Relaxed surfaces of CuHgSe2O6 (P21/c)

Miller indices refer to the conventional cell with roughly a = 7.6 Å, b = 10.4 Å, c = 7.4 Å, beta = 95.0°. A slab's termination, or an adsorbate's site, needn't be the most stable one. Unless it was free, the lattice is the bulk crystal's, which may come from another functional.

A (100) slab (8 Cu, 8 Hg, 48 O and 16 Se atoms), relaxed in r2SCAN:
80
Lattice="7.4933 0 0 0 10.4964 0 0 0 30.2353" pbc="T T F"
Se 6.088 7.399 7.165
Se 2.342 8.346 7.165
O 0.078 6.606 7.354
O 3.824 9.139 7.354
O 4.924 6.191 7.507
O 1.177 9.553 7.507
O 2.295 7.474 8.665
O 6.042 8.27 8.665
Cu 0.91 6.162 9.006
Cu 4.657 9.583 9.006
Hg 4.554 6.125 9.573
Hg 0.808 9.62 9.573
O 3.13 0.034 9.715
O 6.877 5.215 9.715
O 2.092 5.363 10.333
O 5.839 10.382 10.333
Se 3.256 1.223 10.944
Se 7.003 4.025 10.944
O 1.598 1.432 11.28
O 5.345 3.816 11.28
O 4.001 6.632 11.565
O 0.254 9.113 11.565
Se 2.334 6.245 11.779
Se 6.08 9.5 11.779
O 3.636 0.242 12.316
O 7.382 5.006 12.316
O 6.322 0.239 12.944
O 2.576 5.009 12.944
Hg 1.202 0.645 13.31
Hg 4.949 4.603 13.31
Cu 4.71 0.954 13.761
Cu 0.963 4.294 13.761
O 3.249 2.192 14.149
O 6.995 3.056 14.149
Se 6.81 7.528 14.56
Se 3.063 8.217 14.56
O 5.53 6.403 14.764
O 0.688 6.542 14.772
O 4.434 9.203 14.772
O 1.783 9.341 14.764
O 0.707 1.155 15.472
O 5.548 1.293 15.463
O 1.802 3.955 15.463
O 4.453 4.093 15.472
Se 6.92 2.28 15.675
Se 3.173 2.969 15.675
O 2.988 7.44 16.087
O 6.734 8.304 16.087
Cu 1.526 6.203 16.475
Cu 5.273 9.542 16.475
Hg 5.034 5.893 16.925
Hg 1.288 9.852 16.925
O 7.407 5.488 17.291
O 3.66 10.257 17.291
O 2.601 5.49 17.92
O 6.347 10.254 17.92
Se 3.903 0.997 18.456
Se 0.156 4.252 18.456
O 2.236 1.383 18.671
O 5.982 3.865 18.671
O 4.638 6.68 18.956
O 0.891 9.065 18.956
Se 2.98 6.471 19.292
Se 6.727 9.274 19.292
O 4.144 0.115 19.902
O 0.397 5.134 19.902
O 3.106 5.282 20.52
O 6.853 10.463 20.52
Hg 1.682 0.876 20.662
Hg 5.428 4.372 20.662
Cu 5.326 0.913 21.229
Cu 1.579 4.335 21.229
O 3.941 2.226 21.57
O 0.195 3.022 21.57
O 1.312 0.943 22.728
O 5.059 4.305 22.728
O 6.159 1.358 22.882
O 2.412 3.89 22.882
Se 0.148 2.15 23.07
Se 3.894 3.098 23.07
